Relaxed structures from a DFT study of an adlayer of NO on Co/Si-terminated CoSi(100)

They can include metastable forms and reference structures, such as a clean host or a free molecule. Learned potentials proposed many of the starting structures, and made any amorphous part.

A slab (Co48N8O8Si48), relaxed in rev-vdW-DF2 with the first 48 atoms held:
112
Lattice="12.4992 0 0 -3.1248 9.3744 0 0 0 25" pbc="T T F"
Co 0 2.219 6
Co 6.25 2.219 6
Co 3.125 5.344 6
Co 9.374 5.344 6
Co 0 8.469 6
Co 6.25 8.469 6
Si 0.983 0 6.055
Si 7.232 0 6.055
Si 4.107 3.125 6.055
Si 10.357 3.125 6.055
Si 0.983 6.25 6.055
Si 7.232 6.25 6.055
Si 4.687 0.58 6.874
Si 10.937 0.58 6.874
Co 2.468 1.562 6.929
Co 8.718 1.562 6.929
Si 1.562 3.704 6.874
Si 7.812 3.704 6.874
Co -0.657 4.687 6.929
Co 5.593 4.687 6.929
Si -1.562 6.829 6.874
Si 4.687 6.829 6.874
Co 2.468 7.812 6.929
Co 8.718 7.812 6.929
Co 4.687 2.468 8.21
Co 10.937 2.468 8.21
Co 1.562 5.593 8.21
Co 7.812 5.593 8.21
Co -1.562 8.718 8.21
Co 4.687 8.718 8.21
Si 0.58 1.562 8.264
Si 6.829 1.562 8.264
Si 3.704 4.687 8.264
Si 9.954 4.687 8.264
Si 0.58 7.812 8.264
Si 6.829 7.812 8.264
Co 5.344 0 9.139
Co 11.594 0 9.139
Si 3.125 0.983 9.084
Si 9.374 0.983 9.084
Co 2.219 3.125 9.139
Co 8.469 3.125 9.139
Si 0 4.107 9.084
Si 6.25 4.107 9.084
Co -0.906 6.25 9.139
Co 5.344 6.25 9.139
Si 3.125 7.232 9.084
Si 9.374 7.232 9.084
Co 0.018 2.201 10.439
Co 3.134 5.341 10.418
Co 9.393 5.349 10.418
Co 0.006 8.461 10.446
Co 6.275 8.485 10.409
Si 0.999 0.005 10.524
Si 7.234 0.028 10.478
Co 6.269 2.202 10.459
Si 4.116 3.14 10.458
Si 10.361 3.12 10.491
Si 0.985 6.257 10.476
Si 7.249 6.286 10.458
Si 4.689 6.822 11.239
Si 4.691 0.581 11.295
Si 10.939 0.588 11.295
Si 1.584 3.666 11.276
Si 7.837 3.748 11.267
Co -0.666 4.711 11.322
Co 5.602 4.74 11.294
Si -1.562 6.851 11.279
Co 8.732 7.851 11.33
Co 8.712 1.584 11.412
Co 2.42 7.839 11.397
Co 2.486 1.529 11.466
Co 4.716 8.637 12.494
Co 10.939 2.44 12.635
Co 4.726 2.527 12.574
Co 1.575 5.508 12.572
Co 7.825 5.636 12.58
Si 9.97 4.693 12.741
Si 0.562 1.527 12.806
Si 6.84 1.773 12.813
Si 3.731 4.638 12.768
Si 0.586 7.694 12.806
Si 6.826 7.807 12.767
Co -1.561 8.622 12.789
Si 0.012 3.979 13.375
Si 6.266 4.095 13.413
Si 3.194 6.947 13.374
Si 9.346 7.118 13.412
Si 9.375 0.871 13.54
Si 3.417 1.024 13.579
Co 8.485 3.253 13.601
Co 2.214 3.11 13.657
Co -0.913 6.11 13.668
Co 5.363 6.2 13.686
Co 8.371 9.339 13.69
N 7.034 0.365 13.878
Co 2.17 8.844 14.087
N 2.121 0.052 14.433
O 8.19 0.498 14.798
N 8.673 3.37 15.238
N 2.273 3.279 15.299
N -0.959 6.06 15.319
N 5.481 6.46 15.31
N 8.439 9.35 15.348
N 1.701 8.381 15.578
O -1.232 9.106 15.591
O 2.239 3.556 16.43
O 8.821 3.646 16.36
O 5.473 6.726 16.441
O 11.328 0.015 16.488
O -1.086 5.945 16.469
O 1.342 8.025 16.624

A slab (Co48N10O10Si48), relaxed in rev-vdW-DF2 with the first 48 atoms held:
116
Lattice="12.4992 0 0 -3.1248 9.3744 0 0 0 25" pbc="T T F"
Co 0 2.219 6
Co 6.25 2.219 6
Co 3.125 5.344 6
Co 9.374 5.344 6
Co 0 8.469 6
Co 6.25 8.469 6
Si 0.983 0 6.055
Si 7.232 0 6.055
Si 4.107 3.125 6.055
Si 10.357 3.125 6.055
Si 0.983 6.25 6.055
Si 7.232 6.25 6.055
Si 4.687 0.58 6.874
Si 10.937 0.58 6.874
Co 2.468 1.562 6.929
Co 8.718 1.562 6.929
Si 1.562 3.704 6.874
Si 7.812 3.704 6.874
Co -0.657 4.687 6.929
Co 5.593 4.687 6.929
Si -1.562 6.829 6.874
Si 4.687 6.829 6.874
Co 2.468 7.812 6.929
Co 8.718 7.812 6.929
Co 4.687 2.468 8.21
Co 10.937 2.468 8.21
Co 1.562 5.593 8.21
Co 7.812 5.593 8.21
Co -1.562 8.718 8.21
Co 4.687 8.718 8.21
Si 0.58 1.562 8.264
Si 6.829 1.562 8.264
Si 3.704 4.687 8.264
Si 9.954 4.687 8.264
Si 0.58 7.812 8.264
Si 6.829 7.812 8.264
Co 5.344 0 9.139
Co 11.594 0 9.139
Si 3.125 0.983 9.084
Si 9.374 0.983 9.084
Co 2.219 3.125 9.139
Co 8.469 3.125 9.139
Si 0 4.107 9.084
Si 6.25 4.107 9.084
Co -0.906 6.25 9.139
Co 5.344 6.25 9.139
Si 3.125 7.232 9.084
Si 9.374 7.232 9.084
Co -0.008 2.208 10.445
Co 6.275 2.208 10.443
Co 3.135 5.337 10.403
Co 9.396 5.348 10.421
Si 7.246 6.282 10.446
Co 6.263 8.485 10.408
Si 0.997 0.017 10.514
Si 7.225 0.028 10.49
Si 4.112 3.121 10.463
Si 10.354 3.116 10.531
Si 0.985 6.263 10.461
Co 0.009 8.476 10.45
Si 4.69 6.821 11.214
Si 4.688 0.577 11.322
Si 10.93 0.596 11.288
Si 1.56 3.688 11.273
Si 7.831 3.743 11.27
Co 5.587 4.722 11.301
Si -1.555 6.855 11.278
Co 8.721 7.855 11.311
Co 2.472 1.564 11.435
Co 8.723 1.58 11.422
Co -0.673 4.687 11.403
Co 2.436 7.825 11.389
Co 1.615 5.567 12.542
Co 4.699 8.611 12.523
Co 4.72 2.475 12.587
Co 7.803 5.651 12.562
Si 9.938 4.746 12.745
Si 6.814 7.783 12.75
Si 0.578 1.536 12.755
Si 6.846 1.767 12.815
Co 10.895 2.367 12.825
Si 3.738 4.637 12.751
Si 0.603 7.807 12.779
Co -1.571 8.654 12.751
Si 6.244 4.081 13.409
Si 3.223 6.953 13.396
Si 9.335 7.133 13.387
Si 9.37 0.786 13.546
Si 0.102 4.195 13.491
Co 8.413 3.302 13.59
Si 3.294 1.187 13.746
Co 2.186 3.181 13.683
Co -0.937 6.249 13.656
Co 5.37 6.179 13.69
Co 8.376 9.28 13.659
N 7.116 0.377 13.907
Co 2.145 9.253 14.012
N 2.011 0.051 14.419
N -1.012 3.118 14.44
O 8.249 0.538 14.862
N 2.437 7.7 14.898
N 8.52 3.403 15.245
N 4.35 0.766 15.284
N 2.201 3.33 15.332
N -0.901 6.214 15.313
N 5.474 6.397 15.321
N 8.408 9.227 15.323
O 11.357 2.8 15.614
O -1.357 9.066 15.56
O 2.148 7.301 16.005
O 4.135 0.502 16.438
O 8.424 3.691 16.367
O 8.114 9.108 16.44
O 2.035 3.469 16.472
O -1.001 6.103 16.462
O 5.445 6.583 16.466

A slab (Co48N10O10Si48), relaxed in rev-vdW-DF2 with the first 48 atoms held:
116
Lattice="12.4992 0 0 -3.1248 9.3744 0 0 0 25" pbc="T T F"
Co 0 2.219 6
Co 6.25 2.219 6
Co 3.125 5.344 6
Co 9.374 5.344 6
Co 0 8.469 6
Co 6.25 8.469 6
Si 0.983 0 6.055
Si 7.232 0 6.055
Si 4.107 3.125 6.055
Si 10.357 3.125 6.055
Si 0.983 6.25 6.055
Si 7.232 6.25 6.055
Si 4.687 0.58 6.874
Si 10.937 0.58 6.874
Co 2.468 1.562 6.929
Co 8.718 1.562 6.929
Si 1.562 3.704 6.874
Si 7.812 3.704 6.874
Co -0.657 4.687 6.929
Co 5.593 4.687 6.929
Si -1.562 6.829 6.874
Si 4.687 6.829 6.874
Co 2.468 7.812 6.929
Co 8.718 7.812 6.929
Co 4.687 2.468 8.21
Co 10.937 2.468 8.21
Co 1.562 5.593 8.21
Co 7.812 5.593 8.21
Co -1.562 8.718 8.21
Co 4.687 8.718 8.21
Si 0.58 1.562 8.264
Si 6.829 1.562 8.264
Si 3.704 4.687 8.264
Si 9.954 4.687 8.264
Si 0.58 7.812 8.264
Si 6.829 7.812 8.264
Co 5.344 0 9.139
Co 11.594 0 9.139
Si 3.125 0.983 9.084
Si 9.374 0.983 9.084
Co 2.219 3.125 9.139
Co 8.469 3.125 9.139
Si 0 4.107 9.084
Si 6.25 4.107 9.084
Co -0.906 6.25 9.139
Co 5.344 6.25 9.139
Si 3.125 7.232 9.084
Si 9.374 7.232 9.084
Co -0.011 2.21 10.448
Co 6.269 2.223 10.422
Co 3.125 5.331 10.394
Co 9.402 5.345 10.429
Co 0.013 8.481 10.44
Co 6.263 8.489 10.409
Si 1.006 0.012 10.523
Si 7.217 0.032 10.488
Si 4.109 3.129 10.454
Si 10.349 3.11 10.544
Si 0.978 6.263 10.468
Si 7.246 6.275 10.452
Si 4.662 6.816 11.23
Si 4.699 0.569 11.321
Si 10.929 0.593 11.295
Si 1.571 3.683 11.286
Si 7.824 3.721 11.281
Co 5.581 4.728 11.3
Si -1.525 6.852 11.289
Co 2.439 7.814 11.317
Co 8.722 7.851 11.308
Co 2.491 1.56 11.413
Co -0.664 4.683 11.417
Co 8.688 1.568 11.454
Co 4.707 8.616 12.505
Co 4.735 2.516 12.555
Co 1.631 5.59 12.55
Co 7.82 5.635 12.568
Si 6.824 7.781 12.74
Co -1.534 8.644 12.742
Si 0.616 1.51 12.762
Co 10.9 2.353 12.83
Si 3.73 4.684 12.769
Si 9.944 4.72 12.762
Si 6.781 1.634 12.882
Si 0.736 7.884 12.944
Si 6.258 4.065 13.385
Si 3.188 7.087 13.419
Si 9.362 7.137 13.372
Si 0.148 4.193 13.492
Si 9.349 0.78 13.552
Co 2.226 3.133 13.649
Co 8.402 3.235 13.594
Co -0.907 6.247 13.653
Co 5.378 6.182 13.658
Co 8.388 9.275 13.662
Si 3.554 1.109 13.765
N 6.989 0.208 14.003
N 2.12 0.103 14.392
N -0.977 3.106 14.43
O 8.217 0.448 14.842
Co 2.35 8.658 14.889
N 8.491 3.328 15.248
N 2.172 3.217 15.306
N -0.92 6.223 15.306
N 5.476 6.394 15.288
N 8.441 9.22 15.322
N 4.513 0.795 15.353
O -1.28 9.146 15.535
O 11.386 2.8 15.606
N 2.23 7.497 16.04
O 4.1 1.14 16.45
O 1.895 3.373 16.421
O 8.398 3.593 16.376
O 5.473 6.588 16.432
O 8.193 9.101 16.449
O -1.036 6.145 16.457
O 2.18 6.548 16.721

A slab (Co48N12O12Si48), relaxed in rev-vdW-DF2 with the first 48 atoms held:
120
Lattice="12.4992 0 0 -3.1248 9.3744 0 0 0 25" pbc="T T F"
Co 0 2.219 6
Co 6.25 2.219 6
Co 3.125 5.344 6
Co 9.374 5.344 6
Co 0 8.469 6
Co 6.25 8.469 6
Si 0.983 0 6.055
Si 7.232 0 6.055
Si 4.107 3.125 6.055
Si 10.357 3.125 6.055
Si 0.983 6.25 6.055
Si 7.232 6.25 6.055
Si 4.687 0.58 6.874
Si 10.937 0.58 6.874
Co 2.468 1.562 6.929
Co 8.718 1.562 6.929
Si 1.562 3.704 6.874
Si 7.812 3.704 6.874
Co -0.657 4.687 6.929
Co 5.593 4.687 6.929
Si -1.562 6.829 6.874
Si 4.687 6.829 6.874
Co 2.468 7.812 6.929
Co 8.718 7.812 6.929
Co 4.687 2.468 8.21
Co 10.937 2.468 8.21
Co 1.562 5.593 8.21
Co 7.812 5.593 8.21
Co -1.562 8.718 8.21
Co 4.687 8.718 8.21
Si 0.58 1.562 8.264
Si 6.829 1.562 8.264
Si 3.704 4.687 8.264
Si 9.954 4.687 8.264
Si 0.58 7.812 8.264
Si 6.829 7.812 8.264
Co 5.344 0 9.139
Co 11.594 0 9.139
Si 3.125 0.983 9.084
Si 9.374 0.983 9.084
Co 2.219 3.125 9.139
Co 8.469 3.125 9.139
Si 0 4.107 9.084
Si 6.25 4.107 9.084
Co -0.906 6.25 9.139
Co 5.344 6.25 9.139
Si 3.125 7.232 9.084
Si 9.374 7.232 9.084
Co -0.012 2.206 10.444
Co 6.277 2.209 10.437
Co 3.141 5.344 10.399
Co 9.395 5.352 10.412
Co -0.001 8.477 10.446
Co 6.272 8.485 10.405
Si 0.985 0.009 10.529
Si 7.227 0.029 10.475
Si 4.118 3.125 10.463
Si 10.35 3.117 10.528
Si 0.983 6.265 10.454
Si 7.245 6.281 10.464
Si 4.712 6.807 11.237
Si 4.682 0.577 11.32
Si 10.934 0.592 11.304
Si 1.568 3.686 11.266
Si 7.822 3.74 11.274
Co 5.59 4.704 11.318
Si -1.57 6.85 11.285
Co 8.722 7.849 11.347
Co 2.464 1.562 11.421
Co 8.723 1.58 11.403
Co -0.669 4.687 11.381
Co 2.431 7.829 11.377
Co 1.614 5.568 12.524
Co 4.704 8.642 12.493
Co 4.715 2.457 12.572
Co 7.794 5.614 12.561
Si 9.936 4.783 12.729
Si 0.588 7.822 12.749
Si 0.585 1.549 12.757
Si 6.846 1.8 12.808
Co 10.893 2.402 12.817
Si 3.749 4.641 12.751
Si 6.827 7.803 12.764
Co -1.608 8.638 12.77
Si 3.208 6.964 13.368
Si 9.353 0.822 13.541
Si 0.11 4.182 13.458
Co 8.451 3.27 13.583
Si 6.248 4.088 13.578
Co -0.882 6.239 13.614
Co 5.339 6.251 13.624
Si 9.32 7.122 13.557
Co 8.363 9.353 13.648
Co 2.183 3.19 13.681
Si 3.305 1.21 13.774
N 7.104 0.381 13.88
Co 2.14 9.249 13.976
N 2.033 0.019 14.408
N -1.015 3.144 14.432
O 8.221 0.521 14.843
N 2.42 7.712 14.874
N 8.556 3.282 15.24
N 8.888 6.236 15.223
N 11.547 0.015 15.311
N 4.378 0.784 15.273
N 2.156 3.349 15.335
N 5.659 3.323 15.256
N -0.769 6.219 15.264
N 5.34 6.521 15.271
O 11.334 2.877 15.612
O -1.332 9.05 15.555
O 4.931 3.882 16.028
O 8.102 6.622 16.039
O 2.162 7.334 15.992
O 5.159 6.974 16.322
O 11.33 0.114 16.443
O 4.223 0.549 16.441
O 8.476 3.379 16.388
O -0.714 6.152 16.416
O 1.884 3.467 16.455

A slab (Co48N12O12Si48), relaxed in rev-vdW-DF2 with the first 48 atoms held:
120
Lattice="12.4992 0 0 -3.1248 9.3744 0 0 0 25" pbc="T T F"
Co 0 2.219 6
Co 6.25 2.219 6
Co 3.125 5.344 6
Co 9.374 5.344 6
Co 0 8.469 6
Co 6.25 8.469 6
Si 0.983 0 6.055
Si 7.232 0 6.055
Si 4.107 3.125 6.055
Si 10.357 3.125 6.055
Si 0.983 6.25 6.055
Si 7.232 6.25 6.055
Si 4.687 0.58 6.874
Si 10.937 0.58 6.874
Co 2.468 1.562 6.929
Co 8.718 1.562 6.929
Si 1.562 3.704 6.874
Si 7.812 3.704 6.874
Co -0.657 4.687 6.929
Co 5.593 4.687 6.929
Si -1.562 6.829 6.874
Si 4.687 6.829 6.874
Co 2.468 7.812 6.929
Co 8.718 7.812 6.929
Co 4.687 2.468 8.21
Co 10.937 2.468 8.21
Co 1.562 5.593 8.21
Co 7.812 5.593 8.21
Co -1.562 8.718 8.21
Co 4.687 8.718 8.21
Si 0.58 1.562 8.264
Si 6.829 1.562 8.264
Si 3.704 4.687 8.264
Si 9.954 4.687 8.264
Si 0.58 7.812 8.264
Si 6.829 7.812 8.264
Co 5.344 0 9.139
Co 11.594 0 9.139
Si 3.125 0.983 9.084
Si 9.374 0.983 9.084
Co 2.219 3.125 9.139
Co 8.469 3.125 9.139
Si 0 4.107 9.084
Si 6.25 4.107 9.084
Co -0.906 6.25 9.139
Co 5.344 6.25 9.139
Si 3.125 7.232 9.084
Si 9.374 7.232 9.084
Co -0.004 2.212 10.45
Co 6.267 2.216 10.443
Co 3.134 5.333 10.403
Co 9.394 5.356 10.419
Si 0.981 6.25 10.447
Co -0.006 8.467 10.423
Co 6.27 8.486 10.41
Si 0.987 0.006 10.528
Si 7.225 0.032 10.473
Si 4.113 3.131 10.481
Si 10.353 3.123 10.53
Si 7.244 6.283 10.467
Si 4.694 6.806 11.231
Si 4.705 0.574 11.287
Si 10.937 0.594 11.299
Si 1.574 3.69 11.282
Si 7.817 3.739 11.276
Co 5.578 4.715 11.331
Si -1.561 6.856 11.293
Co 2.426 7.825 11.32
Co 2.483 1.543 11.437
Co 8.716 1.583 11.404
Co -0.666 4.691 11.401
Co 8.739 7.846 11.366
Co 1.623 5.603 12.543
Co 4.685 8.628 12.487
Co 4.721 2.458 12.599
Co 7.782 5.61 12.563
Si 9.929 4.775 12.743
Si 0.62 7.801 12.723
Si 6.821 7.808 12.745
Si 0.588 1.557 12.756
Si 6.832 1.748 12.811
Co 10.895 2.404 12.81
Si 3.735 4.686 12.782
Co -1.533 8.66 12.796
Si 3.181 7.118 13.377
Si 9.347 0.821 13.518
Si 0.14 4.188 13.472
Si 9.348 7.131 13.534
Si 3.308 1.045 13.614
Co 8.44 3.247 13.573
Si 6.241 4.083 13.564
Co -0.876 6.234 13.628
Co 5.337 6.255 13.621
Co 8.363 9.367 13.631
Co 2.198 3.163 13.651
N 7.027 0.338 13.911
N -0.997 3.138 14.424
N 2.037 0.046 14.471
Co 5.257 0.329 14.739
O 8.224 0.496 14.806
N 2.359 7.902 14.934
N 8.559 3.232 15.226
N 8.522 6.674 15.216
N 11.535 0.015 15.297
N 2.185 3.242 15.311
N 5.703 3.351 15.295
N -0.714 6.213 15.28
N 5.386 6.53 15.257
O 11.356 2.855 15.6
O -1.32 9.096 15.623
O 2.142 7.232 15.932
O 9.125 6.05 16.046
O 4.998 3.937 16.066
N 4.795 0.978 16.192
O 5.375 6.955 16.333
O 11.295 0.082 16.429
O 1.899 3.332 16.432
O 8.531 3.31 16.379
O -0.49 6.146 16.412
O 4.445 1.449 17.191

A slab (Co48N12O12Si48), relaxed in rev-vdW-DF2 with the first 48 atoms held:
120
Lattice="12.4992 0 0 -3.1248 9.3744 0 0 0 25" pbc="T T F"
Co 0 2.219 6
Co 6.25 2.219 6
Co 3.125 5.344 6
Co 9.374 5.344 6
Co 0 8.469 6
Co 6.25 8.469 6
Si 0.983 0 6.055
Si 7.232 0 6.055
Si 4.107 3.125 6.055
Si 10.357 3.125 6.055
Si 0.983 6.25 6.055
Si 7.232 6.25 6.055
Si 4.687 0.58 6.874
Si 10.937 0.58 6.874
Co 2.468 1.562 6.929
Co 8.718 1.562 6.929
Si 1.562 3.704 6.874
Si 7.812 3.704 6.874
Co -0.657 4.687 6.929
Co 5.593 4.687 6.929
Si -1.562 6.829 6.874
Si 4.687 6.829 6.874
Co 2.468 7.812 6.929
Co 8.718 7.812 6.929
Co 4.687 2.468 8.21
Co 10.937 2.468 8.21
Co 1.562 5.593 8.21
Co 7.812 5.593 8.21
Co -1.562 8.718 8.21
Co 4.687 8.718 8.21
Si 0.58 1.562 8.264
Si 6.829 1.562 8.264
Si 3.704 4.687 8.264
Si 9.954 4.687 8.264
Si 0.58 7.812 8.264
Si 6.829 7.812 8.264
Co 5.344 0 9.139
Co 11.594 0 9.139
Si 3.125 0.983 9.084
Si 9.374 0.983 9.084
Co 2.219 3.125 9.139
Co 8.469 3.125 9.139
Si 0 4.107 9.084
Si 6.25 4.107 9.084
Co -0.906 6.25 9.139
Co 5.344 6.25 9.139
Si 3.125 7.232 9.084
Si 9.374 7.232 9.084
Co -0.008 2.216 10.425
Co 6.242 2.216 10.425
Co 3.117 5.34 10.425
Co 9.366 5.34 10.425
Co -0.008 8.466 10.425
Co 6.242 8.465 10.425
Si 0.981 0.007 10.489
Si 7.23 0.007 10.489
Si 4.105 3.132 10.49
Si 10.355 3.132 10.489
Si 0.981 6.257 10.489
Si 7.23 6.257 10.489
Si 4.681 0.593 11.272
Si 10.93 0.593 11.272
Si 1.556 3.718 11.272
Si 7.805 3.718 11.272
Si -1.569 6.843 11.272
Si 4.68 6.842 11.272
Co 2.471 1.565 11.368
Co 8.72 1.565 11.367
Co -0.654 4.69 11.367
Co 5.596 4.69 11.367
Co 2.471 7.815 11.368
Co 8.72 7.815 11.368
Si 0.572 1.569 12.72
Si 6.822 1.569 12.719
Co 4.694 2.454 12.721
Co 10.944 2.454 12.721
Si 3.697 4.694 12.719
Si 9.947 4.694 12.719
Co 1.57 5.579 12.722
Co 7.819 5.579 12.721
Si 0.572 7.819 12.72
Si 6.822 7.819 12.719
Co -1.555 8.704 12.721
Co 4.694 8.704 12.721
Si 3.196 0.996 13.476
Si 9.446 0.997 13.476
Si 0.072 4.122 13.476
Si 6.321 4.121 13.476
Si 3.197 7.246 13.476
Si 9.446 7.246 13.476
Co 2.131 3.121 13.588
Co 8.381 3.12 13.587
Co -0.994 6.245 13.588
Co 5.256 6.245 13.588
Co 2.132 9.37 13.588
Co 8.381 9.369 13.588
N 2.041 0.066 14.451
N 8.291 0.064 14.451
N 5.167 3.189 14.451
N 11.416 3.19 14.45
N 2.042 6.313 14.451
N 8.291 6.313 14.451
N 2.161 3.047 15.261
N 8.41 3.047 15.26
N -0.964 6.172 15.261
N 5.285 6.17 15.261
N 2.161 9.296 15.261
N 8.409 9.295 15.261
O 4.902 2.869 15.599
O 11.15 2.87 15.599
O 1.777 5.994 15.599
O 8.027 5.993 15.599
O -1.349 9.12 15.6
O 4.902 9.118 15.599
O 1.812 2.906 16.359
O 8.062 2.906 16.358
O -1.313 6.032 16.359
O 4.936 6.029 16.359
O 1.813 9.155 16.359
O 8.059 9.154 16.358

A slab (Co48N12O12Si48), relaxed in rev-vdW-DF2 with the first 48 atoms held:
120
Lattice="12.4992 0 0 -3.1248 9.3744 0 0 0 25" pbc="T T F"
Co 0 2.219 6
Co 6.25 2.219 6
Co 3.125 5.344 6
Co 9.374 5.344 6
Co 0 8.469 6
Co 6.25 8.469 6
Si 0.983 0 6.055
Si 7.232 0 6.055
Si 4.107 3.125 6.055
Si 10.357 3.125 6.055
Si 0.983 6.25 6.055
Si 7.232 6.25 6.055
Si 4.687 0.58 6.874
Si 10.937 0.58 6.874
Co 2.468 1.562 6.929
Co 8.718 1.562 6.929
Si 1.562 3.704 6.874
Si 7.812 3.704 6.874
Co -0.657 4.687 6.929
Co 5.593 4.687 6.929
Si -1.562 6.829 6.874
Si 4.687 6.829 6.874
Co 2.468 7.812 6.929
Co 8.718 7.812 6.929
Co 4.687 2.468 8.21
Co 10.937 2.468 8.21
Co 1.562 5.593 8.21
Co 7.812 5.593 8.21
Co -1.562 8.718 8.21
Co 4.687 8.718 8.21
Si 0.58 1.562 8.264
Si 6.829 1.562 8.264
Si 3.704 4.687 8.264
Si 9.954 4.687 8.264
Si 0.58 7.812 8.264
Si 6.829 7.812 8.264
Co 5.344 0 9.139
Co 11.594 0 9.139
Si 3.125 0.983 9.084
Si 9.374 0.983 9.084
Co 2.219 3.125 9.139
Co 8.469 3.125 9.139
Si 0 4.107 9.084
Si 6.25 4.107 9.084
Co -0.906 6.25 9.139
Co 5.344 6.25 9.139
Si 3.125 7.232 9.084
Si 9.374 7.232 9.084
Co -0.01 2.21 10.445
Co 6.275 2.209 10.436
Co 3.139 5.341 10.401
Co 9.393 5.352 10.413
Co 0 8.475 10.447
Co 6.273 8.485 10.404
Si 0.987 0.01 10.525
Si 7.227 0.03 10.473
Si 4.118 3.123 10.463
Si 10.351 3.118 10.528
Si 0.984 6.265 10.457
Si 7.244 6.281 10.46
Si 4.71 6.807 11.232
Si 4.682 0.574 11.321
Si 10.934 0.592 11.299
Si 1.57 3.686 11.267
Si 7.82 3.739 11.27
Co 5.585 4.705 11.322
Si -1.566 6.85 11.284
Co 2.465 1.561 11.42
Co 8.723 1.582 11.402
Co -0.67 4.69 11.391
Co 2.432 7.828 11.382
Co 8.726 7.845 11.352
Co 1.615 5.565 12.534
Co 4.705 8.64 12.49
Co 4.713 2.453 12.572
Co 7.782 5.613 12.553
Si 9.928 4.781 12.73
Si 6.824 7.808 12.746
Si 0.59 1.552 12.756
Si 6.843 1.797 12.801
Co 10.897 2.398 12.812
Si 3.748 4.635 12.752
Si 0.593 7.817 12.758
Co -1.594 8.643 12.764
Si 3.216 6.962 13.371
Si 9.35 0.823 13.537
Si 0.112 4.177 13.464
Si 9.334 7.126 13.53
Co 8.455 3.265 13.572
Si 6.251 4.079 13.576
Co -0.875 6.231 13.609
Co 5.356 6.243 13.617
Co 8.361 9.362 13.638
Co 2.183 3.186 13.688
Si 3.301 1.203 13.772
N 7.105 0.381 13.874
Co 2.142 9.248 13.976
N 2.03 0.015 14.412
N -1.015 3.138 14.431
O 8.219 0.518 14.84
N 2.463 7.726 14.886
N 8.564 3.278 15.226
N 8.588 6.671 15.247
N 11.535 0.016 15.304
N 4.378 0.778 15.273
N 2.164 3.324 15.344
N 5.667 3.325 15.255
N -0.681 6.215 15.26
N 5.427 6.511 15.258
O 11.332 2.86 15.608
O -1.326 9.031 15.556
O 4.953 3.894 16.034
O 2.311 7.391 16.037
O 9.257 6.108 16.069
O 5.397 6.971 16.32
O 11.301 0.089 16.436
O 4.221 0.538 16.439
O 8.495 3.402 16.374
O -0.337 6.172 16.365
O 1.899 3.411 16.469

A slab (Co48N13O13Si48), relaxed in rev-vdW-DF2 with the first 48 atoms held:
122
Lattice="12.4992 0 0 -3.1248 9.3744 0 0 0 25" pbc="T T F"
Co 0 2.219 6
Co 6.25 2.219 6
Co 3.125 5.344 6
Co 9.374 5.344 6
Co 0 8.469 6
Co 6.25 8.469 6
Si 0.983 0 6.055
Si 7.232 0 6.055
Si 4.107 3.125 6.055
Si 10.357 3.125 6.055
Si 0.983 6.25 6.055
Si 7.232 6.25 6.055
Si 4.687 0.58 6.874
Si 10.937 0.58 6.874
Co 2.468 1.562 6.929
Co 8.718 1.562 6.929
Si 1.562 3.704 6.874
Si 7.812 3.704 6.874
Co -0.657 4.687 6.929
Co 5.593 4.687 6.929
Si -1.562 6.829 6.874
Si 4.687 6.829 6.874
Co 2.468 7.812 6.929
Co 8.718 7.812 6.929
Co 4.687 2.468 8.21
Co 10.937 2.468 8.21
Co 1.562 5.593 8.21
Co 7.812 5.593 8.21
Co -1.562 8.718 8.21
Co 4.687 8.718 8.21
Si 0.58 1.562 8.264
Si 6.829 1.562 8.264
Si 3.704 4.687 8.264
Si 9.954 4.687 8.264
Si 0.58 7.812 8.264
Si 6.829 7.812 8.264
Co 5.344 0 9.139
Co 11.594 0 9.139
Si 3.125 0.983 9.084
Si 9.374 0.983 9.084
Co 2.219 3.125 9.139
Co 8.469 3.125 9.139
Si 0 4.107 9.084
Si 6.25 4.107 9.084
Co -0.906 6.25 9.139
Co 5.344 6.25 9.139
Si 3.125 7.232 9.084
Si 9.374 7.232 9.084
Co -0.016 2.204 10.435
Co 6.281 2.205 10.435
Co 3.106 5.346 10.431
Co 9.392 5.356 10.403
Co 6.274 8.482 10.394
Si 7.229 0.023 10.465
Si 4.115 3.13 10.452
Si 10.35 3.12 10.515
Si 0.983 6.268 10.506
Si 7.24 6.286 10.456
Co 0.01 8.467 10.457
Si -2.136 9.373 10.515
Si 4.699 0.563 11.323
Si 10.932 0.591 11.292
Si 1.557 3.684 11.26
Si 7.83 3.753 11.26
Co 5.597 4.714 11.296
Si -1.571 6.845 11.288
Si 4.683 6.8 11.258
Co 8.718 7.849 11.337
Co 2.466 1.547 11.404
Co 8.739 1.585 11.378
Co -0.665 4.681 11.359
Co 2.442 7.797 11.498
Co 4.711 2.474 12.539
Co 4.745 8.659 12.474
Co 7.778 5.624 12.551
Si 0.563 1.523 12.719
Si 6.851 1.861 12.748
Si 3.787 4.641 12.728
Si 9.922 4.793 12.71
Co 1.617 5.508 12.707
Co 10.882 2.397 12.806
Si 6.837 7.799 12.752
Si 0.564 7.867 12.795
Co -1.64 8.637 12.764
Si 0.033 4.114 13.428
Si 9.36 0.826 13.526
Co 2.154 3.109 13.596
Co 8.442 3.302 13.572
Si 6.24 4.085 13.578
Co -0.951 6.241 13.597
Co 5.355 6.247 13.647
Si 9.302 7.109 13.555
Si 3.32 7.171 13.596
Co 8.362 9.347 13.644
Si 3.297 1.175 13.708
N 7.124 0.448 13.796
Co 2.134 9.302 13.945
N 2.021 0.019 14.395
N 11.439 3.128 14.45
N 2.065 6.045 14.406
O 8.204 0.583 14.81
N 2.866 8.134 15.146
N 4.353 0.871 15.22
N 5.617 3.279 15.227
N 8.533 3.31 15.231
N 8.856 6.224 15.2
N 11.534 0.008 15.307
N 2.081 3.034 15.264
N -0.822 6.225 15.25
N 5.425 6.446 15.301
O 1.896 5.657 15.542
O -1.347 9.077 15.548
O 11.277 2.862 15.628
O 4.852 3.798 15.99
O 8.109 6.62 16.048
O 2.689 7.928 16.31
O 11.306 0.106 16.438
O 4.223 0.728 16.406
O 1.813 2.771 16.358
O 8.43 3.414 16.378
O -0.88 6.199 16.405
O 5.269 6.746 16.407
